Relaxed structures from a DFT study of interstitial H near the interface of Al2O3 on Si(001)

They can include metastable forms and reference structures, such as a clean host or a free molecule. Learned potentials proposed many of the starting structures, and made any amorphous part.

A periodic cell (Al108H9O186Si208, charge -1), relaxed in HSE06:
511
Lattice="10.8885 10.8885 0 -10.8885 10.8885 0 0.0498 0.3116 31.9149" pbc="T T T"
O 1.401 4.244 0.093
O 4.012 7.094 0.137
O 1.417 15.114 0.099
O -6.895 7.131 0.151
Si 0.187 5.298 0.534
Si 5.087 5.924 0.54
Si -5.813 5.962 0.542
Si -4.899 10.429 0.51
Si 6.008 10.437 0.481
Si 0.211 16.175 0.543
Si -2.52 2.642 0.636
Si -2.527 13.468 0.555
Si -0.244 0.506 0.652
Si 2.518 3.193 0.714
Si -7.902 8.278 0.747
Si 3.018 8.254 0.732
Si -3.165 8.779 0.672
Si 7.728 8.775 0.664
Si -0.197 11.358 0.687
Si 2.541 14.073 0.732
Si 1.353 6.964 1.808
Si 6.783 6.986 1.848
Si -4.03 12.231 1.847
Si 1.349 17.85 1.824
Si -4.108 6.993 1.859
Si -1.401 9.721 1.895
Si 9.483 9.735 1.884
Si 6.861 12.232 1.853
Si -1.351 15.061 1.893
Si 1.391 1.561 1.972
Si -1.322 4.195 1.95
Si 4.083 4.343 1.982
Si -6.603 9.689 2.014
Si 4.305 9.686 1.991
Si 1.413 12.445 1.997
Si 4.095 15.246 1.984
Si -2.708 5.618 3.197
Si 0.023 8.328 3.183
Si 2.839 11.045 3.246
Si -8.071 11.061 3.242
Si -5.387 13.736 3.155
Si 5.505 13.738 3.158
Si -2.707 16.494 3.176
Si 0.012 19.225 3.18
Si 2.69 5.667 3.313
Si -0.014 13.758 3.342
Si 2.691 16.556 3.319
Si 0.006 2.87 3.364
Si -5.367 8.284 3.389
Si 5.528 8.282 3.379
Si -2.693 11.04 3.36
Si 8.193 11.036 3.363
Si -4.048 15.113 4.549
Si -4.048 4.226 4.557
Si -1.343 6.981 4.577
Si -9.482 9.683 4.558
Si 1.412 9.681 4.559
Si -6.748 12.44 4.603
Si 4.146 12.44 4.604
Si -1.347 17.863 4.565
Si -1.337 1.511 4.701
Si 1.383 4.261 4.665
Si -6.799 6.968 4.683
Si 4.091 6.969 4.673
Si -4.019 9.656 4.714
Si 6.871 9.65 4.714
Si -1.338 12.401 4.699
Si 1.369 15.147 4.653
Si 0.064 0.134 5.974
Si -2.707 2.905 5.993
Si 2.77 2.888 5.983
Si -5.408 5.571 5.959
Si 0.012 5.63 5.982
Si 5.481 5.572 5.953
Si -8.152 8.35 5.99
Si -2.652 8.302 6.027
Si 2.74 8.346 5.99
Si 8.235 8.293 6.023
Si 0.066 11.023 5.971
Si -5.411 11.063 5.994
Si 5.482 11.061 5.993
Si -2.71 13.794 5.99
Si 2.761 13.773 5.973
Si 0.01 16.519 5.977
Si 1.409 1.508 7.336
Si 4.132 4.238 7.334
Si -1.335 4.258 7.345
Si -4.048 6.932 7.339
Si 6.84 6.929 7.337
Si 1.392 6.977 7.347
Si -6.781 9.697 7.347
Si -1.284 9.681 7.348
Si 4.109 9.696 7.344
Si 9.603 9.675 7.347
Si 1.408 12.397 7.335
Si -1.336 15.148 7.342
Si 4.124 15.124 7.33
Si 1.389 17.866 7.345
Si -4.048 12.42 7.358
Si 6.842 12.418 7.359
Si 0.032 2.873 8.688
Si -2.684 5.602 8.718
Si 2.775 5.603 8.685
Si -5.407 8.318 8.688
Si 0.053 8.337 8.718
Si 5.481 8.317 8.686
Si -8.136 11.04 8.716
Si -2.656 11.047 8.693
Si 2.752 11.039 8.713
Si 8.233 11.044 8.692
Si -5.413 13.784 8.707
Si 0.03 13.762 8.686
Si 5.472 13.781 8.703
Si -2.684 16.49 8.718
Si 2.773 16.491 8.684
Si 0.052 19.223 8.72
Si 1.405 4.238 10.029
Si -4.019 9.675 10.037
Si 6.869 9.674 10.036
Si -6.768 12.408 10.04
Si 4.12 12.405 10.038
Si 1.404 15.125 10.028
Si -1.316 1.514 10.085
Si -4.042 4.236 10.065
Si -6.753 6.95 10.064
Si -1.322 6.99 10.053
Si 4.137 6.95 10.065
Si -9.492 9.684 10.095
Si 1.398 9.685 10.094
Si -1.316 12.404 10.086
Si -4.039 15.126 10.069
Si -1.323 17.878 10.054
Si -2.711 2.866 11.436
Si 2.746 2.858 11.389
Si -5.353 5.619 11.439
Si 0.048 5.621 11.368
Si -8.123 8.302 11.421
Si -2.673 8.329 11.44
Si 2.766 8.302 11.42
Si 8.213 8.329 11.441
Si -5.364 11.073 11.363
Si 5.525 11.071 11.362
Si 2.746 13.743 11.387
Si -2.707 13.756 11.439
Si -5.351 16.51 11.44
Si 0.048 16.509 11.367
Si 0.031 0.148 11.475
Si 0.034 11.037 11.474
Si -1.347 4.298 12.699
Si -6.7 9.694 12.67
Si 4.191 9.69 12.669
Si -6.722 15.076 12.69
Si 4.164 15.071 12.688
Si -1.339 15.184 12.701
Si 1.406 1.527 12.809
Si 1.387 6.94 12.778
Si -3.982 6.969 12.848
Si -1.36 9.689 12.847
Si 9.525 9.69 12.849
Si -4.055 12.382 12.83
Si 1.411 12.41 12.811
Si 6.833 12.379 12.829
Si 1.386 17.827 12.778
Si -3.981 17.858 12.853
Si 2.829 5.526 14.006
Si 2.827 16.409 14.005
Si -0.048 2.948 14.052
Si -5.355 8.427 14.098
Si 5.532 8.427 14.104
Si -8.025 11.001 14.057
Si 2.868 10.992 14.06
Si -0.039 13.835 14.053
Si -2.607 5.575 14.222
Si -0.003 8.281 14.161
Si -5.432 13.765 14.165
Si 5.453 13.759 14.163
Si -2.6 16.463 14.22
Si -0.004 19.169 14.161
Si -2.731 11.045 14.265
Si 8.152 11.044 14.27
Si -6.727 6.968 15.251
Si 4.162 6.97 15.261
Si 1.444 4.194 15.35
Si -9.44 9.674 15.354
Si 1.454 9.667 15.36
Si 1.452 15.074 15.359
Si -1.39 1.662 15.512
Si -1.38 12.546 15.508
Si -4.038 15.09 15.525
Si 6.84 15.087 15.524
Si -6.785 12.378 15.551
Si 4.113 12.364 15.553
Si -1.281 6.945 15.674
Si -4.109 9.694 15.701
Si 6.777 9.689 15.71
Si -1.277 17.828 15.675
Si 0.466 0.605 16.393
Si 0.472 11.488 16.397
Si 2.15 2.29 16.556
Si -5.184 5.908 16.638
Si 5.714 5.909 16.639
Si 2.682 8.129 16.621
Si 2.168 13.166 16.563
Si 2.685 19.025 16.601
Si 0.523 5.8 16.754
Si 0.534 16.691 16.755
Si -2.903 8.111 17.014
Si -2.913 13.618 17.034
Si 7.959 13.618 17.04
Si -2.894 18.997 17.016
O 1.575 7.012 17.149
Si -5.278 11.333 17.07
Si 5.609 11.324 17.096
O 1.578 17.911 17.124
O -4.03 6.925 17.255
O -4.02 17.808 17.273
O -3.904 12.276 17.489
O 6.983 12.269 17.504
H 0.151 0.322 17.824
H 4.936 5.349 17.758
O -7.287 8.71 17.783
O 3.596 8.706 17.805
H 0.154 11.19 17.82
H 4.935 16.246 17.77
O 2.147 2.363 18.216
O 0.436 5.034 18.197
O 2.205 13.234 18.223
O 0.47 15.931 18.204
O -2.36 8.752 18.386
O 8.556 8.765 18.37
O -2.605 3.355 18.463
O -2.573 14.227 18.463
O -5.682 11.275 18.696
O 5.209 11.269 18.725
Al 1.078 14.505 19.249
Al 1.06 3.623 19.263
O -9.389 10.028 19.276
O 1.493 10.036 19.287
Al -9.275 11.738 19.286
Al 1.644 11.739 19.295
Al -7.151 8.255 19.439
Al -3.847 11.778 19.389
Al 7.05 11.773 19.411
Al 3.749 8.262 19.464
O 2.497 4.673 19.596
O -5.457 7.596 19.608
O 5.448 7.605 19.614
O -2.091 11.486 19.594
O 8.805 11.499 19.616
O 2.513 15.533 19.625
O 0.363 2.04 19.741
Al 1.165 6.053 19.735
O 0.364 12.927 19.671
O -2.978 5.617 19.842
O -5.484 15.607 19.802
O 5.415 15.569 19.834
Al 1.173 16.917 19.766
Al -2.241 9.635 19.927
Al 8.672 9.623 19.924
O -2.95 16.48 19.863
O 2.252 7.478 19.996
Al -4.61 17.033 20.049
O 2.257 18.347 19.977
Al -3.251 3.773 20.146
Al -4.64 6.138 20.058
O -0.197 7.211 20.066
Al -3.215 14.646 20.145
O -0.182 18.079 20.099
O 6.933 10.145 20.274
O -3.986 10.168 20.279
O -4.289 13.183 20.292
O 6.593 13.178 20.313
Al 0.869 19.658 20.347
Al 0.863 8.781 20.356
Al -6.431 11.098 20.376
Al 4.485 11.101 20.428
O 2.929 11.932 20.512
O -7.963 11.955 20.465
Al 3.908 4.445 20.572
O 0.278 4.691 20.563
Al -1.027 12.459 20.623
Al 3.918 15.283 20.605
O 0.274 15.543 20.565
Al -1.056 1.594 20.671
Al -1.782 6.659 20.662
O -6.599 9.408 20.657
O 4.313 9.404 20.692
Al -1.741 17.488 20.72
O -0.72 9.613 20.811
O -0.695 20.525 20.804
Al -4.867 8.724 20.951
Al 6.055 8.716 20.961
O -1.817 3.141 21.143
O -2.82 8.124 21.07
O -2.788 18.972 21.065
O -1.798 13.978 21.16
O -6.716 13.937 21.601
O 4.161 13.89 21.66
O -4.769 6.596 21.796
O 6.133 6.589 21.791
O -5.674 11.628 21.896
O 5.298 11.595 21.927
O 3.425 5.504 22.009
O -0.224 11.794 22.022
Al -8.004 12.788 22.034
Al -5.022 13.384 22.047
O -3.936 14.921 22.037
O 3.431 16.357 22.022
O -0.324 0.929 22.129
Al -0.469 4.529 22.123
O 1.389 9.194 22.117
Al 2.824 12.773 22.073
Al 5.892 13.365 22.085
O 6.953 14.937 22.061
O 1.393 20.053 22.09
O -1.813 5.745 22.197
Al -0.413 15.275 22.152
O -1.776 16.523 22.23
O 1.601 3.134 22.345
O 1.549 13.986 22.383
Al -0.231 10.023 22.522
Al -0.218 20.886 22.527
O -4.709 9.142 22.711
O 6.28 9.127 22.726
Al 4.683 6.461 22.758
Al 4.673 17.333 22.768
Al -2.677 8.445 22.88
Al -4.258 10.925 22.913
Al 6.75 10.917 22.945
O -3.54 12.546 22.902
O 7.433 12.546 22.899
Al -2.669 19.284 22.879
Al -2.526 3.132 22.974
Al 2.183 4.673 22.979
O 0.736 5.651 23.026
Al -2.544 13.974 22.962
Al 2.206 15.501 23
Al -3.645 5.581 23.103
Al -3.654 16.418 23.095
O 0.745 16.446 23.055
O -0.879 19.104 23.125
O 4.02 7.971 23.243
O -0.887 8.322 23.193
O -2.578 10.211 23.248
O -6.916 7.932 23.258
O 8.43 10.158 23.277
O 2.192 11.74 23.335
O -8.729 11.793 23.264
Al 0.513 1.946 23.404
O -0.766 3.254 23.38
Al 2.465 8.778 23.409
O -0.8 14.002 23.443
Al 2.401 19.593 23.41
Al 0.438 12.634 23.542
O -3.244 7.169 23.947
Al 0.013 17.82 23.945
O -3.23 17.979 23.936
Al 0.04 7.019 23.963
O -5.643 13.595 23.964
O 5.368 13.607 23.984
O -5.396 16.417 23.977
O 5.514 16.442 23.997
O -0.19 10.85 24.233
O -2.869 4.385 24.294
Al -5.95 9.17 24.263
Al 5.026 9.172 24.276
O -2.92 15.19 24.297
O 0.02 21.461 24.283
O 3.037 15.004 24.448
O 2.959 4.162 24.463
O -5.211 10.819 24.478
O 5.784 10.812 24.496
O 1.498 7.86 24.576
O 1.459 18.663 24.581
O -7.744 9.733 24.682
O 3.26 9.754 24.715
Al -6.153 15.074 24.713
Al 4.803 15.07 24.726
Al -1.795 10.491 24.828
Al 9.271 10.252 24.862
Al -8.894 11.26 25.006
Al 2.254 11.333 25.1
Al -5.9 12.283 25.082
Al 5.201 12.309 25.134
O 0.979 2.064 25.205
O 1.123 12.914 25.303
O -0.613 16.967 25.349
O -0.598 6.168 25.355
Al -1.99 5.082 25.627
Al -3.509 7.693 25.638
O -5.198 8.304 25.634
O 5.745 8.256 25.623
O -7.543 12.403 25.626
Al -2.004 15.89 25.591
Al -3.464 18.485 25.637
O -2.352 9.055 25.694
O 3.547 12.454 25.686
O -2.175 19.687 25.697
Al 2.291 3.092 25.831
Al 2.399 14.015 25.868
Al 2.03 8.438 26.209
O 8.499 11.166 26.15
O -2.381 11.5 26.17
Al 1.975 19.307 26.202
H -2.146 2.483 26.431
O -3.178 6.12 26.423
O 1.489 10.229 26.426
O -3.161 16.91 26.446
O -9.459 10.194 26.475
O -6.372 15.231 26.484
O 4.537 15.219 26.497
O -5.083 12.864 26.562
O 5.993 12.913 26.594
O 1.883 15.756 26.611
O 1.832 4.865 26.665
O 3.463 18.325 26.745
O 3.488 7.421 26.751
O -1.006 15.055 26.803
Al 0.292 16.601 26.913
O -1.026 4.422 26.978
Al 0.264 5.79 26.985
Al 3.414 5.689 27.065
Al 3.442 16.592 27.067
O 0.806 7.563 27.189
Al -3.582 12.248 27.167
Al 7.561 12.308 27.167
O 0.793 18.37 27.188
Al 8.234 9.714 27.296
Al -5.71 8.123 27.41
Al 5.244 8.106 27.418
Al -2.667 9.757 27.358
O 7.247 8.245 27.63
O -3.654 8.293 27.667
Al 0.442 10.856 27.73
O -8.12 13.735 27.678
Al 4.836 13.736 27.71
Al -6.171 13.757 27.698
O 2.8 13.75 27.714
Al -10.509 10.85 27.761
Al -1.403 2.957 27.9
O -0.943 9.74 27.922
Al -1.228 13.832 27.993
O -0.952 20.577 27.969
O -5.26 6.545 28.23
Al -3.275 6.589 28.156
O -3.847 10.884 28.222
O 7.102 10.866 28.171
O -2.943 13.516 28.162
Al -3.263 17.446 28.162
O -0.308 1.527 28.284
O 5.676 6.526 28.273
O -0.255 12.396 28.325
O -6.207 9.423 28.392
O 4.735 9.423 28.373
O -1.465 6.916 28.532
Al -0.255 8.152 28.491
Al -0.249 19.005 28.487
O 7.875 13.372 28.56
O -1.457 17.76 28.55
Al 1.883 4.223 28.746
O 0.5 16.084 28.673
O 3.351 5.242 28.827
O 0.571 5.366 28.767
O -6.465 12.241 28.809
O 4.481 12.234 28.779
Al 1.925 15.077 28.759
O 3.311 16.186 28.837
O 1.82 10.955 28.936
Al -8.197 12.435 28.932
Al 2.756 12.432 28.942
O -9.117 10.957 28.954
O -5.271 14.65 28.968
O 5.577 14.697 29.026
Al -5.444 10.751 29.135
Al 5.547 10.757 29.08
O -2.95 5.239 29.283
O -2.919 16.086 29.292
Al 5.016 5.385 29.42
Al 4.985 16.321 29.419
Al -3.59 14.502 29.532
O -0.969 3.545 29.608
Al -1.072 5.399 29.595
Al -1.073 16.276 29.615
O -0.998 14.37 29.679
Al 7.25 14.56 29.666
O 1.64 2.733 29.815
O 1.674 13.603 29.845
O 0.525 8.645 29.894
O 0.565 19.477 29.887
Al -0.048 2.112 30.057
Al 0.008 12.971 30.149
Al -9.535 9.971 30.392
Al 1.408 9.972 30.381
O 5.74 10.91 30.827
O -5.185 10.9 30.856
O -10.546 11.379 31.011
O 0.42 11.362 31.047
O -5.379 16.454 31.045
O 5.492 16.53 31.032
O -0.667 5.985 31.192
H -2.693 8.707 31.209
H 8.21 8.697 31.205
O -3.358 14.042 31.164
O -0.605 16.869 31.173
O 7.5 14.288 31.336
O 2.598 9.616 31.524
H -7.537 13.756 31.539
O -8.354 9.654 31.566
H 3.377 13.739 31.563
O -1.157 2.044 31.908
O -1.105 12.89 31.909
